Relaxed surfaces of BaNiO2 (Cmcm)

Miller indices refer to the conventional cell with roughly a = 5.8 Å, b = 9.3 Å, c = 4.8 Å. A slab's termination, or an adsorbate's site, needn't be the most stable one. Unless it was free, the lattice is the bulk crystal's, which may come from another functional.

A (131) slab (16 Ba, 16 Ni and 32 O atoms), relaxed in r2SCAN+U with the first 24 atoms held:
64
Lattice="7.4425 0 0 -1.6499 14.3364 0 0 0 25.2169" pbc="T T F"
Ba 4.479 0.218 11.258
O 0.479 3.977 11.294
O 6.406 6.332 11.253
Ba 3.654 7.386 11.258
O -0.346 11.146 11.294
O 5.581 13.5 11.253
Ni 2.206 4.37 11.933
Ni 1.381 11.538 11.933
Ba 0.758 1.354 12.608
O 5.448 2.409 12.614
O 3.932 4.763 12.573
Ba -0.067 8.522 12.608
O 4.623 9.577 12.614
O 3.108 11.931 12.573
Ni 3.721 2.971 13.111
Ni 2.896 10.14 13.111
O 3.51 1.18 13.648
O 1.995 3.534 13.607
Ba 6.685 4.588 13.613
O 2.685 8.348 13.648
O 1.17 10.702 13.607
Ba 5.86 11.757 13.613
Ni 5.237 1.572 14.288
Ni 4.412 8.741 14.288
O 0.049 1.222 8.091
Ba 1.453 13.965 8.109
Ni 5.685 1.417 8.293
Ni 4.458 8.47 8.491
O 6.207 8.821 8.528
O 3.339 9.849 8.461
O 3.986 1.949 8.648
Ba 1.66 3.004 9.047
O 4.928 6.761 9.038
Ba 0.936 9.856 8.994
O 4.006 14.092 8.962
Ni 7.383 0.137 9.606
Ni 6.499 7.42 9.731
O 1.73 0.387 10.149
Ba 5.113 4.35 10.198
Ba 4.517 11.212 10.23
O 1.571 12.368 10.223
O 2.432 5.208 10.307
O 0.888 7.663 10.316
Ni 0.694 5.815 10.734
Ni -0.157 12.927 10.718
O 7.01 1.812 14.88
Ba 2.123 13.131 14.851
O 6.124 9.196 14.985
Ba 3.105 5.756 15.104
O 0.22 6.83 15.195
O -0.448 13.92 15.253
Ni 6.825 0.071 15.574
Ni 5.914 7.405 15.623
O 5.075 0.593 15.839
Ba 1.268 9.137 15.84
Ba 1.936 2.204 15.945
O 5.64 5.634 15.973
O 4.145 8.047 15.991
O 5.061 12.546 16.099
Ni 0.005 5.391 16.321
Ni -0.58 12.472 16.396
O 1.527 4.57 16.683
Ba 5.158 10.137 17.225
O 0.014 11.01 17.204

A (131) slab (16 Ba, 16 Ni and 32 O atoms, net moment 8 μB), relaxed in r2SCAN+U with the first 24 atoms held:
64
Lattice="7.4425 0 0 -1.6499 14.3364 0 0 0 25.2169" pbc="T T F"
Ba 4.479 0.218 9.988
O 0.479 3.977 10.024
O 6.406 6.332 9.982
Ba 3.654 7.386 9.988
O -0.346 11.146 10.024
O 5.581 13.5 9.982
Ni 2.206 4.37 10.663
Ni 1.381 11.538 10.663
Ba 0.758 1.354 11.338
O 5.448 2.409 11.344
O 3.932 4.763 11.302
Ba -0.067 8.522 11.338
O 4.623 9.577 11.344
O 3.108 11.931 11.302
Ni 3.721 2.971 11.84
Ni 2.896 10.14 11.84
O 1.995 3.534 12.336
Ba 6.685 4.588 12.342
O 1.17 10.702 12.336
Ba 5.86 11.757 12.342
O 3.51 1.18 12.378
O 2.685 8.348 12.378
Ni 5.237 1.572 13.017
Ni 4.412 8.741 13.017
O 0.057 1.256 6.836
Ni 5.691 1.444 6.933
O -0.928 8.478 6.919
Ba 1.455 13.939 6.892
Ni 4.664 8.316 6.973
O 4.021 2.006 7.365
O 3.413 9.388 7.743
Ba 0.971 9.754 7.741
O 3.977 13.956 7.684
Ba 1.655 3.055 7.769
O 4.929 6.617 7.8
Ni 7.352 0.1 8.308
Ni 6.545 7.299 8.379
O 1.714 0.384 8.867
Ba 5.117 4.329 8.93
O 2.43 5.201 9.041
O 0.885 7.623 9.049
Ba 4.45 11.267 9.01
O 1.569 12.364 8.951
Ni -0.163 12.924 9.445
Ni 0.695 5.805 9.483
O 7.01 1.791 13.612
O 6.116 9.201 13.708
Ba 2.143 13.069 13.655
Ba 3.05 5.773 13.79
O 0.237 6.906 13.845
O -0.483 13.895 13.904
Ni 6.779 0.049 14.289
Ni 5.932 7.392 14.323
Ba 1.289 9.151 14.541
O 5.047 0.624 14.577
Ba 1.959 2.167 14.638
O 5.624 5.611 14.678
O 4.154 8.029 14.715
O 4.856 12.513 14.781
Ni -0.035 5.453 15.21
Ni -0.703 12.654 15.285
O 1.46 4.499 15.363
O 0.071 11.114 15.797
Ba 5.149 10.161 15.881

A (131) slab (16 Ba, 16 Ni and 32 O atoms, net moment 8 μB), relaxed in r2SCAN+U with the first 19 atoms held:
64
Lattice="7.4425 0 0 -1.6499 14.3364 0 0 0 25.2169" pbc="T T F"
O 0.057 1.256 6.836
Ni 5.691 1.444 6.933
O -0.928 8.478 6.919
Ba 1.455 13.939 6.892
Ni 4.664 8.316 6.973
O 4.021 2.006 7.365
O 3.413 9.388 7.743
Ba 0.971 9.754 7.741
O 3.977 13.956 7.684
Ba 1.655 3.055 7.769
O 4.929 6.617 7.8
Ni 7.352 0.1 8.308
Ni 6.545 7.299 8.379
O 1.714 0.384 8.867
Ba 5.117 4.329 8.93
O 2.43 5.201 9.041
O 0.885 7.623 9.049
Ba 4.45 11.267 9.01
O 1.569 12.364 8.951
Ni -0.167 12.926 9.42
Ni 0.704 5.783 9.488
Ba 3.47 7.463 9.831
O 0.508 3.953 9.993
O 6.432 6.289 10.016
O -0.357 11.137 9.963
O 5.575 13.505 9.955
Ba 4.582 0.138 10.159
Ni 1.352 11.541 10.625
Ni 2.243 4.327 10.678
Ba 0.736 1.398 11.269
O 3.984 4.665 11.295
Ba -0.203 8.48 11.334
O 4.615 9.62 11.348
O 3.077 11.969 11.273
O 5.53 2.324 11.407
Ni 2.877 10.172 11.821
Ni 3.788 2.88 11.876
O 2.05 3.453 12.324
Ba 6.613 4.582 12.302
O 1.133 10.709 12.294
Ba 5.887 11.761 12.348
O 2.66 8.403 12.372
O 3.556 1.127 12.501
Ni 4.374 8.78 13.031
Ni 5.36 1.392 13.076
O 7.128 1.593 13.634
Ba 3.016 5.749 13.742
O 6.09 9.181 13.724
Ba 2.174 12.978 13.711
O 0.189 6.868 13.785
O -0.362 13.733 14.049
Ni 5.89 7.358 14.287
Ni 5.249 14.214 14.362
Ba 1.263 9.098 14.525
O 5.176 0.455 14.626
O 5.584 5.57 14.63
Ba 1.979 2.096 14.651
O 4.116 7.994 14.694
O 4.952 12.367 14.852
Ni -0.069 5.413 15.157
O 1.431 4.467 15.302
Ni -0.61 12.469 15.396
Ba 5.136 10.054 15.955
O 0.088 10.917 15.958

A (131) slab with OH added as an adsorbate (16 Ba, 1 H, 16 Ni and 33 O atoms, net moment 7.8 μB), relaxed in r2SCAN+U with the first 19 atoms held:
66
Lattice="7.4425 0 0 -1.6499 14.3364 0 0 0 25.2169" pbc="T T F"
Ba 5.149 10.161 6.836
O 0.071 11.114 6.92
O 1.46 4.499 7.354
Ni -0.703 12.654 7.431
Ni -0.035 5.453 7.507
O 4.856 12.513 7.936
O 5.624 5.611 8.039
O 4.154 8.029 8.002
O 5.047 0.624 8.14
Ba 1.959 2.167 8.079
Ba 1.289 9.151 8.176
Ni 6.779 0.049 8.428
Ni 5.932 7.392 8.394
O -0.483 13.895 8.813
Ba 3.05 5.773 8.927
O 0.237 6.906 8.871
O 6.116 9.201 9.009
O 7.01 1.791 9.105
Ba 2.143 13.069 9.062
Ni 5.272 1.538 9.686
Ni 4.39 8.815 9.674
O 3.509 1.208 10.284
O 2.039 3.525 10.339
O 2.662 8.466 10.312
Ba 6.653 4.65 10.382
O 1.15 10.786 10.448
Ba 5.828 11.863 10.5
Ni 3.766 2.974 10.818
Ni 2.894 10.233 10.897
O 5.479 2.428 11.343
O 3.982 4.749 11.348
O 4.629 9.648 11.346
Ba -0.196 8.587 11.381
Ba 0.722 1.426 11.474
O 3.099 12.018 11.48
Ni 2.263 4.365 11.996
Ni 1.378 11.593 12.14
O 6.504 6.28 12.621
O 0.563 3.956 12.704
O 5.609 13.554 12.744
Ba 4.476 0.333 12.762
Ba 3.481 7.52 12.846
O -0.333 11.17 12.803
Ni 0.754 5.774 13.195
Ni -0.144 12.98 13.329
O 2.49 5.201 13.613
O 0.908 7.604 13.636
O 1.723 0.458 13.815
Ba 5.139 4.257 13.777
O 1.583 12.406 13.838
Ba 4.353 11.505 13.855
Ni 6.596 7.234 14.256
Ni 7.378 0.178 14.407
O 4.968 6.626 14.811
O 4.097 2.063 14.895
Ba 1.757 3.029 15.029
O 3.421 9.363 14.959
Ba 0.966 9.828 14.974
O 4.041 13.94 15.007
Ni 4.728 8.332 15.671
O -0.864 8.384 15.716
O 0.141 1.286 15.88
Ni 5.666 1.367 15.94
Ba 1.445 14.118 15.955
O 4.544 1.12 17.542
H 5.084 1.028 18.327

A (131) slab with OH added as an adsorbate (16 Ba, 1 H, 16 Ni and 33 O atoms, net moment 9 μB), relaxed in r2SCAN+U with the first 19 atoms held:
66
Lattice="7.4425 0 0 -1.6499 14.3364 0 0 0 25.2169" pbc="T T F"
Ba 5.149 10.161 6.836
O 0.071 11.114 6.92
O 1.46 4.499 7.354
Ni -0.703 12.654 7.431
Ni -0.035 5.453 7.507
O 4.856 12.513 7.936
O 5.624 5.611 8.039
O 4.154 8.029 8.002
O 5.047 0.624 8.14
Ba 1.959 2.167 8.079
Ba 1.289 9.151 8.176
Ni 6.779 0.049 8.428
Ni 5.932 7.392 8.394
O -0.483 13.895 8.813
Ba 3.05 5.773 8.927
O 0.237 6.906 8.871
O 6.116 9.201 9.009
O 7.01 1.791 9.105
Ba 2.143 13.069 9.062
Ni 5.258 1.536 9.696
Ni 4.394 8.804 9.675
O 3.473 1.231 10.286
Ba 6.652 4.569 10.33
O 2.666 8.442 10.316
O 1.978 3.551 10.373
O 1.157 10.762 10.446
Ba 5.824 11.854 10.48
Ni 3.712 2.993 10.852
Ni 2.898 10.208 10.903
Ba 0.731 1.379 11.44
O 5.441 2.454 11.361
O 3.914 4.781 11.39
Ba -0.19 8.577 11.355
O 4.633 9.625 11.356
O 3.102 11.992 11.483
Ni 2.198 4.387 12.026
Ni 1.38 11.569 12.136
O 6.495 6.279 12.6
Ba 4.483 0.314 12.725
O 0.509 3.952 12.747
O 5.611 13.526 12.737
Ba 3.506 7.457 12.807
O -0.333 11.145 12.795
Ni 0.722 5.764 13.211
Ni -0.144 12.954 13.324
O 0.913 7.588 13.615
Ba 5.154 4.17 13.728
O 2.434 5.193 13.662
O 1.723 0.429 13.814
Ba 4.367 11.471 13.837
O 1.583 12.378 13.834
Ni 6.611 7.189 14.249
Ni 7.375 0.148 14.401
O 4.997 6.549 14.812
O 4.108 2.03 14.883
O 3.424 9.314 14.937
Ba 0.982 9.822 14.946
Ba 1.76 2.973 15.045
O 4.036 13.906 14.995
Ni 4.698 8.247 15.644
O -0.88 8.372 15.654
O 0.144 1.236 15.889
Ni 5.671 1.33 15.942
Ba 1.473 14.081 15.94
O 4.551 1.109 17.545
H 5.074 1.011 18.344

A (131) slab with OH added as an adsorbate (16 Ba, 1 H, 16 Ni and 33 O atoms, net moment 7 μB), relaxed in r2SCAN+U with the first 19 atoms held:
66
Lattice="7.4425 0 0 -1.6499 14.3364 0 0 0 25.2169" pbc="T T F"
Ba 5.149 10.161 6.836
O 0.071 11.114 6.92
O 1.46 4.499 7.354
Ni -0.703 12.654 7.431
Ni -0.035 5.453 7.507
O 4.856 12.513 7.936
O 5.624 5.611 8.039
O 4.154 8.029 8.002
O 5.047 0.624 8.14
Ba 1.959 2.167 8.079
Ba 1.289 9.151 8.176
Ni 6.779 0.049 8.428
Ni 5.932 7.392 8.394
O -0.483 13.895 8.813
Ba 3.05 5.773 8.927
O 0.237 6.906 8.871
O 6.116 9.201 9.009
O 7.01 1.791 9.105
Ba 2.143 13.069 9.062
Ni 5.259 1.527 9.7
Ni 4.394 8.8 9.679
O 3.471 1.222 10.283
Ba 6.659 4.536 10.305
O 2.667 8.435 10.326
O 1.969 3.547 10.362
O 1.16 10.756 10.449
Ba 5.815 11.861 10.479
Ni 3.707 2.992 10.843
Ni 2.9 10.201 10.912
Ba 0.739 1.383 11.43
O 5.439 2.452 11.363
O 3.909 4.784 11.383
Ba -0.188 8.578 11.351
O 4.638 9.618 11.362
O 3.104 11.987 11.487
Ni 2.177 4.405 12.01
Ni 1.379 11.575 12.132
Ba 4.479 0.32 12.712
O 0.466 4.001 12.724
O 6.429 6.354 12.678
O 5.604 13.531 12.743
Ba 3.495 7.447 12.806
O -0.337 11.156 12.79
Ni 0.682 5.802 13.229
Ni -0.148 12.965 13.321
O 2.403 5.231 13.642
Ba 5.14 4.158 13.688
O 0.874 7.621 13.679
O 1.714 0.439 13.81
Ba 4.361 11.487 13.847
O 1.581 12.391 13.828
Ni 6.58 7.224 14.314
Ni 7.368 0.159 14.402
O 4.089 2.049 14.869
O 4.977 6.553 14.899
Ba 0.959 9.896 14.938
Ba 1.734 3.007 14.991
O 3.374 9.344 14.962
O 4.027 13.928 14.998
O 6.452 8.482 15.598
Ni 4.584 8.236 15.695
O 0.134 1.265 15.879
Ni 5.663 1.367 15.919
Ba 1.465 14.127 15.935
O 4.547 1.166 17.531
H 5.087 1.086 18.319

A (131) slab with OH added as an adsorbate (16 Ba, 1 H, 16 Ni and 33 O atoms, net moment 7 μB), relaxed in r2SCAN+U with the first 19 atoms held:
66
Lattice="7.4425 0 0 -1.6499 14.3364 0 0 0 25.2169" pbc="T T F"
Ba 5.149 10.161 6.836
O 0.071 11.114 6.92
O 1.46 4.499 7.354
Ni -0.703 12.654 7.431
Ni -0.035 5.453 7.507
O 4.856 12.513 7.936
O 5.624 5.611 8.039
O 4.154 8.029 8.002
O 5.047 0.624 8.14
Ba 1.959 2.167 8.079
Ba 1.289 9.151 8.176
Ni 6.779 0.049 8.428
Ni 5.932 7.392 8.394
O -0.483 13.895 8.813
Ba 3.05 5.773 8.927
O 0.237 6.906 8.871
O 6.116 9.201 9.009
O 7.01 1.791 9.105
Ba 2.143 13.069 9.062
Ni 5.258 1.528 9.699
Ni 4.395 8.8 9.679
O 3.471 1.225 10.282
Ba 6.653 4.544 10.312
O 2.667 8.435 10.326
O 1.97 3.548 10.364
O 1.162 10.755 10.449
Ba 5.814 11.859 10.479
Ni 3.707 2.993 10.845
Ni 2.901 10.201 10.912
Ba 0.737 1.383 11.427
O 5.438 2.452 11.363
O 3.909 4.783 11.387
Ba -0.189 8.578 11.353
O 4.638 9.617 11.362
O 3.106 11.987 11.485
Ni 2.176 4.405 12.013
Ni 1.381 11.574 12.131
Ba 4.478 0.321 12.716
O 0.465 4.003 12.725
O 6.423 6.353 12.686
O 5.609 13.529 12.735
Ba 3.489 7.449 12.808
O -0.334 11.153 12.789
Ni 0.679 5.802 13.235
Ni -0.144 12.964 13.315
O 2.401 5.23 13.646
Ba 5.134 4.162 13.701
O 0.867 7.622 13.686
O 1.72 0.439 13.8
Ba 4.365 11.485 13.847
O 1.584 12.391 13.827
Ni 6.571 7.228 14.317
Ni 7.375 0.157 14.393
O 4.088 2.047 14.893
O 4.968 6.556 14.902
Ba 0.951 9.9 14.943
Ba 1.732 3.003 14.994
O 3.363 9.349 14.962
O 4.036 13.921 14.986
O 6.436 8.496 15.591
Ni 4.572 8.24 15.693
O 0.143 1.253 15.876
Ni 5.67 1.35 15.923
Ba 1.459 14.124 15.938
O 4.582 1.096 17.544
H 5.152 0.962 18.303

A (131) slab with O added as an adsorbate (16 Ba, 16 Ni and 33 O atoms, net moment 8 μB), relaxed in r2SCAN+U with the first 19 atoms held:
65
Lattice="7.4425 0 0 -1.6499 14.3364 0 0 0 25.2169" pbc="T T F"
Ba 5.149 10.161 6.836
O 0.071 11.114 6.92
O 1.46 4.499 7.354
Ni -0.703 12.654 7.431
Ni -0.035 5.453 7.507
O 4.856 12.513 7.936
O 5.624 5.611 8.039
O 4.154 8.029 8.002
O 5.047 0.624 8.14
Ba 1.959 2.167 8.079
Ba 1.289 9.151 8.176
Ni 6.779 0.049 8.428
Ni 5.932 7.392 8.394
O -0.483 13.895 8.813
Ba 3.05 5.773 8.927
O 0.237 6.906 8.871
O 6.116 9.201 9.009
O 7.01 1.791 9.105
Ba 2.143 13.069 9.062
Ni 5.265 1.523 9.699
Ni 4.384 8.808 9.679
O 3.478 1.219 10.293
Ba 6.65 4.552 10.303
O 2.656 8.435 10.317
O 1.996 3.536 10.378
O 1.12 10.762 10.429
Ba 5.816 11.863 10.441
Ni 3.733 2.988 10.856
Ni 2.858 10.201 10.91
O 5.474 2.435 11.349
Ba -0.169 8.56 11.328
O 3.943 4.785 11.389
O 4.602 9.637 11.368
Ba 0.684 1.438 11.532
O 3.047 11.977 11.483
Ni 2.213 4.396 12.029
Ni 1.302 11.605 12.106
O 6.479 6.374 12.61
Ba 4.44 0.258 12.68
O 0.507 4.007 12.687
Ba 3.547 7.339 12.788
O -0.415 11.198 12.756
O 5.47 13.524 12.854
Ni 0.719 5.801 13.203
Ni -0.272 12.981 13.408
O 0.92 7.622 13.637
Ba 5.385 4.149 13.707
O 2.399 5.197 13.68
Ba 4.408 11.289 13.713
O 1.492 12.4 13.786
O 1.539 0.384 14.084
O 4.031 2.194 14.333
Ni -0.831 7.255 14.252
Ni 7.096 0.27 14.487
O 5.029 6.563 14.862
Ba 0.984 9.867 14.884
O 3.372 9.346 15.027
O 6.746 1.977 15.236
Ba 1.759 2.913 15.162
O 3.765 14.054 15.211
O 6.434 8.579 15.488
Ni 4.594 8.199 15.692
Ni 5.003 1.577 15.754
Ba 1.408 13.639 16.075
O 3.495 1.514 16.749

A (131) slab with O added as an adsorbate (16 Ba, 16 Ni and 33 O atoms, net moment 8 μB), relaxed in r2SCAN+U with the first 19 atoms held:
65
Lattice="7.4425 0 0 -1.6499 14.3364 0 0 0 25.2169" pbc="T T F"
Ba 5.149 10.161 6.836
O 0.071 11.114 6.92
O 1.46 4.499 7.354
Ni -0.703 12.654 7.431
Ni -0.035 5.453 7.507
O 4.856 12.513 7.936
O 5.624 5.611 8.039
O 4.154 8.029 8.002
O 5.047 0.624 8.14
Ba 1.959 2.167 8.079
Ba 1.289 9.151 8.176
Ni 6.779 0.049 8.428
Ni 5.932 7.392 8.394
O -0.483 13.895 8.813
Ba 3.05 5.773 8.927
O 0.237 6.906 8.871
O 6.116 9.201 9.009
O 7.01 1.791 9.105
Ba 2.143 13.069 9.062
Ni 5.269 1.53 9.695
Ni 4.386 8.812 9.675
O 3.49 1.22 10.302
Ba 6.659 4.588 10.333
O 2.659 8.442 10.306
O 2.036 3.537 10.371
O 1.119 10.767 10.424
Ba 5.834 11.844 10.443
Ni 3.761 2.979 10.862
Ni 2.86 10.21 10.896
O 5.488 2.422 11.349
Ba -0.162 8.549 11.345
O 3.987 4.767 11.379
O 4.604 9.649 11.355
Ba 0.688 1.42 11.533
O 3.049 11.989 11.471
Ni 2.28 4.358 12.035
Ni 1.31 11.594 12.111
O 6.589 6.285 12.54
Ba 4.439 0.256 12.701
O 0.589 3.935 12.698
Ba 3.581 7.379 12.811
O -0.404 11.187 12.767
O 5.502 13.533 12.852
Ni 0.817 5.749 13.158
Ni -0.247 12.965 13.42
O 1.004 7.573 13.575
O 2.49 5.138 13.676
Ba 4.389 11.323 13.715
Ba 5.44 4.178 13.778
O 1.512 12.369 13.799
O 1.575 0.37 14.098
Ni -0.765 7.218 14.198
O 4.085 2.195 14.338
Ni 7.13 0.254 14.495
O 5.064 6.583 14.772
Ba 1.041 9.754 14.905
O 3.492 9.309 14.963
Ba 1.812 2.867 15.207
O 3.784 14.033 15.196
O 6.79 1.93 15.305
O -0.802 8.378 15.65
Ni 4.787 8.25 15.664
Ni 5.035 1.544 15.768
Ba 1.445 13.585 16.096
O 3.514 1.467 16.75

A (131) slab with O added as an adsorbate (16 Ba, 16 Ni and 33 O atoms, net moment 8 μB), relaxed in r2SCAN+U with the first 19 atoms held:
65
Lattice="7.4425 0 0 -1.6499 14.3364 0 0 0 25.2169" pbc="T T F"
Ba 5.149 10.161 6.836
O 0.071 11.114 6.92
O 1.46 4.499 7.354
Ni -0.703 12.654 7.431
Ni -0.035 5.453 7.507
O 4.856 12.513 7.936
O 5.624 5.611 8.039
O 4.154 8.029 8.002
O 5.047 0.624 8.14
Ba 1.959 2.167 8.079
Ba 1.289 9.151 8.176
Ni 6.779 0.049 8.428
Ni 5.932 7.392 8.394
O -0.483 13.895 8.813
Ba 3.05 5.773 8.927
O 0.237 6.906 8.871
O 6.116 9.201 9.009
O 7.01 1.791 9.105
Ba 2.143 13.069 9.062
Ni 5.266 1.538 9.689
Ni 4.379 8.819 9.673
O 3.479 1.238 10.287
Ba 6.643 4.614 10.341
O 2.65 8.456 10.303
O 2.018 3.548 10.373
O 1.098 10.777 10.444
Ba 5.839 11.828 10.433
Ni 3.749 2.997 10.852
Ni 2.846 10.219 10.902
O 5.485 2.442 11.332
Ba -0.168 8.544 11.349
O 3.967 4.785 11.377
O 4.592 9.66 11.351
Ba 0.675 1.475 11.536
O 3.032 11.992 11.486
Ni 2.259 4.373 12.038
Ni 1.29 11.607 12.128
O 6.562 6.289 12.55
Ba 4.394 0.293 12.709
O 0.569 3.943 12.701
Ba 3.557 7.392 12.82
O -0.43 11.214 12.781
O 5.509 13.591 12.917
Ni 0.791 5.752 13.167
Ni -0.252 12.963 13.469
O 0.976 7.579 13.585
O 2.47 5.153 13.677
Ba 4.331 11.347 13.733
Ba 5.376 4.168 13.759
O 1.492 12.372 13.826
O 1.56 0.341 14.183
O 4.042 2.179 14.237
Ni -0.791 7.213 14.211
Ni 7.162 0.195 14.547
O 5.03 6.592 14.775
Ba 1.001 9.758 14.934
O 3.453 9.322 14.979
O 3.861 13.923 15.133
O 6.91 1.785 15.313
Ba 1.913 2.874 15.284
Ni 4.765 8.266 15.658
O -0.821 8.356 15.676
Ni 5.031 1.503 15.789
Ba 1.501 13.601 16.203
O 3.47 1.431 16.845

A (131) slab with O added as an adsorbate (16 Ba, 16 Ni and 33 O atoms, net moment 10 μB), relaxed in r2SCAN+U with the first 19 atoms held:
65
Lattice="7.4425 0 0 -1.6499 14.3364 0 0 0 25.2169" pbc="T T F"
Ba 5.149 10.161 6.836
O 0.071 11.114 6.92
O 1.46 4.499 7.354
Ni -0.703 12.654 7.431
Ni -0.035 5.453 7.507
O 4.856 12.513 7.936
O 5.624 5.611 8.039
O 4.154 8.029 8.002
O 5.047 0.624 8.14
Ba 1.959 2.167 8.079
Ba 1.289 9.151 8.176
Ni 6.779 0.049 8.428
Ni 5.932 7.392 8.394
O -0.483 13.895 8.813
Ba 3.05 5.773 8.927
O 0.237 6.906 8.871
O 6.116 9.201 9.009
O 7.01 1.791 9.105
Ba 2.143 13.069 9.062
Ni 5.263 1.548 9.682
Ni 4.382 8.819 9.673
O 3.477 1.246 10.278
Ba 6.673 4.6 10.335
O 2.653 8.458 10.304
O 2.008 3.555 10.384
O 1.111 10.776 10.441
Ba 5.83 11.857 10.459
Ni 3.743 3.001 10.851
Ni 2.858 10.222 10.9
O 5.475 2.451 11.328
O 3.96 4.787 11.38
Ba -0.179 8.563 11.354
O 4.6 9.659 11.351
Ba 0.676 1.435 11.539
O 3.045 11.997 11.482
Ni 2.262 4.359 12.055
Ni 1.305 11.598 12.129
O 6.592 6.287 12.55
Ba 4.433 0.247 12.653
O 0.577 3.926 12.743
Ba 3.532 7.437 12.817
O -0.411 11.203 12.78
O 5.531 13.574 12.846
Ni 0.808 5.743 13.191
Ni -0.237 12.977 13.435
O 0.992 7.574 13.597
Ba 5.333 4.26 13.736
O 2.493 5.131 13.698
Ba 4.353 11.408 13.765
O 1.51 12.368 13.823
O 1.587 0.375 14.144
Ni -0.781 7.226 14.207
O 4.133 2.167 14.278
Ni 7.146 0.241 14.519
O 5.024 6.634 14.751
Ba 1.008 9.765 14.928
O 3.461 9.349 14.979
O 3.783 13.966 15.083
Ba 1.866 2.832 15.241
O 6.934 1.746 15.617
Ni 5.095 1.498 15.71
Ni 4.779 8.305 15.651
O -0.809 8.357 15.681
Ba 1.461 13.606 16.119
O 3.708 1.453 16.868

A (131) slab with O2H added as an adsorbate (16 Ba, 1 H, 16 Ni and 34 O atoms, net moment 9 μB), relaxed in r2SCAN+U with the first 19 atoms held:
67
Lattice="7.4425 0 0 -1.6499 14.3364 0 0 0 25.2169" pbc="T T F"
Ba 5.149 10.161 6.836
O 0.071 11.114 6.92
O 1.46 4.499 7.354
Ni -0.703 12.654 7.431
Ni -0.035 5.453 7.507
O 4.856 12.513 7.936
O 5.624 5.611 8.039
O 4.154 8.029 8.002
O 5.047 0.624 8.14
Ba 1.959 2.167 8.079
Ba 1.289 9.151 8.176
Ni 6.779 0.049 8.428
Ni 5.932 7.392 8.394
O -0.483 13.895 8.813
Ba 3.05 5.773 8.927
O 0.237 6.906 8.871
O 6.116 9.201 9.009
O 7.01 1.791 9.105
Ba 2.143 13.069 9.062
Ni 5.258 1.529 9.7
Ni 4.396 8.8 9.68
O 3.47 1.225 10.283
Ba 6.654 4.539 10.307
O 2.667 8.438 10.326
O 1.964 3.547 10.367
O 1.165 10.758 10.443
Ba 5.813 11.867 10.476
Ni 3.701 2.994 10.846
Ni 2.904 10.203 10.909
Ba 0.733 1.387 11.431
O 5.434 2.456 11.363
O 3.898 4.787 11.386
Ba -0.19 8.585 11.353
O 4.639 9.618 11.364
O 3.111 11.988 11.482
Ni 2.166 4.407 12.016
Ni 1.384 11.581 12.124
Ba 4.476 0.32 12.714
O 0.456 4.005 12.728
O 6.414 6.36 12.684
O 5.604 13.533 12.744
Ba 3.463 7.449 12.8
O -0.331 11.165 12.778
Ni 0.667 5.805 13.245
Ni -0.143 12.973 13.314
Ba 5.119 4.173 13.685
O 2.387 5.23 13.651
O 0.848 7.63 13.698
O 1.714 0.441 13.817
Ba 4.38 11.464 13.843
O 1.586 12.402 13.815
Ni 6.541 7.257 14.302
Ni 7.372 0.147 14.407
O 4.092 2.08 14.893
O 4.949 6.568 14.896
Ba 0.936 9.941 14.943
Ba 1.721 2.983 14.991
O 3.326 9.359 14.956
O 4.026 13.925 14.998
O 6.356 8.601 15.492
Ni 4.511 8.226 15.695
O 0.135 1.219 15.91
Ni 5.677 1.385 15.866
Ba 1.477 14.097 15.964
O 4.553 1.238 17.478
H 4.112 14.242 18.139
O 3.151 14.317 18.21

A (131) slab with O2H added as an adsorbate (16 Ba, 1 H, 16 Ni and 34 O atoms, net moment 7.8 μB), relaxed in r2SCAN+U with the first 19 atoms held:
67
Lattice="7.4425 0 0 -1.6499 14.3364 0 0 0 25.2169" pbc="T T F"
Ba 5.149 10.161 6.836
O 0.071 11.114 6.92
O 1.46 4.499 7.354
Ni -0.703 12.654 7.431
Ni -0.035 5.453 7.507
O 4.856 12.513 7.936
O 5.624 5.611 8.039
O 4.154 8.029 8.002
O 5.047 0.624 8.14
Ba 1.959 2.167 8.079
Ba 1.289 9.151 8.176
Ni 6.779 0.049 8.428
Ni 5.932 7.392 8.394
O -0.483 13.895 8.813
Ba 3.05 5.773 8.927
O 0.237 6.906 8.871
O 6.116 9.201 9.009
O 7.01 1.791 9.105
Ba 2.143 13.069 9.062
Ni 5.271 1.538 9.685
Ni 4.391 8.814 9.673
O 3.507 1.207 10.284
O 2.035 3.523 10.339
O 2.662 8.466 10.31
Ba 6.655 4.646 10.382
O 1.152 10.785 10.441
Ba 5.831 11.861 10.498
Ni 3.763 2.973 10.818
Ni 2.895 10.232 10.891
O 5.477 2.428 11.341
O 3.978 4.748 11.344
O 4.628 9.649 11.346
Ba -0.193 8.587 11.385
Ba 0.719 1.42 11.477
O 3.101 12.018 11.469
Ni 2.261 4.36 11.999
Ni 1.382 11.592 12.132
O 6.513 6.279 12.612
O 0.563 3.947 12.708
Ba 4.468 0.337 12.765
Ba 3.476 7.522 12.846
O -0.328 11.169 12.797
O 5.611 13.555 12.753
Ni 0.758 5.767 13.196
Ni -0.137 12.976 13.332
O 2.491 5.191 13.618
O 0.914 7.6 13.635
O 1.728 0.449 13.836
Ba 5.137 4.275 13.77
Ba 4.354 11.496 13.846
O 1.593 12.4 13.828
Ni 6.601 7.236 14.249
Ni 7.381 0.163 14.423
O 4.968 6.639 14.797
O 4.111 2.09 14.868
Ba 1.758 2.997 15.032
O 3.421 9.363 14.952
Ba 0.97 9.831 14.982
O 4.035 13.937 15.017
Ni 4.736 8.344 15.662
O -0.857 8.378 15.713
O 0.136 1.247 15.915
Ni 5.68 1.396 15.877
Ba 1.485 14.07 15.985
O 4.5 1.306 17.448
O 4.708 0.091 18.269
H 5.671 0.056 18.318
